Computed properties of Ti2SiSbTe2 (P-4m2)

This crystal was derived from Ti2SiAsTe2 (P-4m2; itself a constructed crystal) by replacing As by Sb.

Method
The geometry is from r2SCAN+D3(BJ) (our DFT code, 500 eV cutoff) under symmetry constraints. Values from the hybrid HSE06+D3(BJ) (our DFT code) and rVV10 (our DFT code) follow a separate relaxation.

Computing times, on virtual CPUs of a shared AMD EPYC server
Method | k-points | One run
r2SCAN+D3(BJ) (our DFT code) | 11×11×4 | 57 s on 1 CPU
rVV10 (our DFT code) | 11×11×4 | 37 s on 1 CPU
r2SCAN+rVV10 (VASP) | 11×11×4 | not given
HSE06+D3(BJ) (our DFT code) | 9×9×3 | 48 s on 4 CPUs
One run is the wall time to compute the 6-atom cell from scratch, at fixed geometry with those k-points, plus any analysis of its bands, orbitals and charges, which differs between methods.

The cell's proportions changed by 26% as it relaxed. HSE06+D3(BJ) (our DFT code): In tests on layered crystals, this functional made a layer's own lattice about 1% too small, and put the layers about 3% too close. HSE06+D3(BJ) tends to make a metal's bands too wide and its moments too large, so a GGA is often nearer to measurement. The density of states is a broadened average over interpolated bands, and can be 20% or more from the value at the Fermi level itself.

Structure
data_Ti2SiSbTe2
_symmetry_space_group_name_H-M 'P-4m2'
_symmetry_Int_Tables_number 115
_cell_length_a 3.851
_cell_length_b 3.851
_cell_length_c 8.18
_cell_angle_alpha 90
_cell_angle_beta 90
_cell_angle_gamma 90
loop_
_atom_site_label
_atom_site_fract_x
_atom_site_fract_y
_atom_site_fract_z
Si1 0 0 0
Ti1 0 0.5 0.2488
Sb1 0.5 0.5 0
Te1 0.5 0 0.3752

Stability
At 0 K, rVV10 finds no imaginary vibration at the zone centre.

Properties
Property | Method and value
Formation energy (eV/atom) | r2SCAN+D3(BJ) gives −0.549, HSE06+D3(BJ) gives −0.660, rVV10 gives −0.358
Volume per atom (Å³) | r2SCAN+D3(BJ) gives 20.22, HSE06+D3(BJ) gives 18.98, rVV10 gives 21.46
Bulk modulus (GPa) | r2SCAN+D3(BJ) gives 94, HSE06+D3(BJ) gives 112, rVV10 gives 79
Density of states at E_F (states/eV per atom) | r2SCAN+D3(BJ) gives 0.34, HSE06+D3(BJ) gives 0.25, rVV10 gives 0.46
Shear modulus (GPa) | r2SCAN+D3(BJ) gives 55, HSE06+D3(BJ) gives 66, rVV10 gives 43

It has no band gap in r2SCAN+D3(BJ), and the states at the Fermi level are mainly Ti d. It has none in HSE06+D3(BJ) either.